Relaxed point defects in RhInSn2 (Cmce)

Each is one defect in a periodic cell, named by the atoms that it adds and removes. Nearby atoms may have rearranged, and its site needn't be the most stable one. Unless it was free, the lattice is the bulk crystal's, which may come from another functional.

One interstitial H atom (HIn8Rh8Sn16), relaxed in r2SCAN with the lattice free:
33
Lattice="-0.0082 6.3539 6.3664 -0.0083 6.3326 -6.345 -8.8738 3.1831 0.0053" pbc="T T T"
Sn -3.039 8.363 -5.234
In -8.88 10.966 -4.669
Sn -5.845 8.376 -4.333
Rh -7.326 6.36 -3.206
Rh -1.555 9.465 -3.198
Sn -5.861 4.297 -2.063
Sn -3.036 7.449 -2.07
Sn -5.834 10.627 -2.059
In -8.875 8.042 -1.729
In -0.002 1.683 -1.515
In -8.875 11.224 -1.476
Sn -3.04 4.288 -1.176
Sn -5.842 7.461 -1.169
Sn -3.01 10.629 -1.156
Rh -1.556 6.322 -0.058
Rh -7.323 9.493 -0.051
Rh -7.317 3.17 -0.001
Rh -1.566 12.685 0.014
Sn -5.833 5.204 1.118
Sn -3.009 8.376 1.112
Sn -5.879 11.55 1.119
In -0.014 10.955 1.439
In -8.871 7.809 1.456
In -8.881 10.928 1.733
Sn -3.012 5.195 2.004
Sn -5.847 8.367 2.004
Sn -3.055 11.552 2.022
Rh -7.32 6.305 3.15
H -8.877 9.515 3.157
Rh -1.561 9.541 3.158
Sn -3.034 7.479 4.304
In -8.874 8.101 4.58
Sn -5.872 7.47 5.196
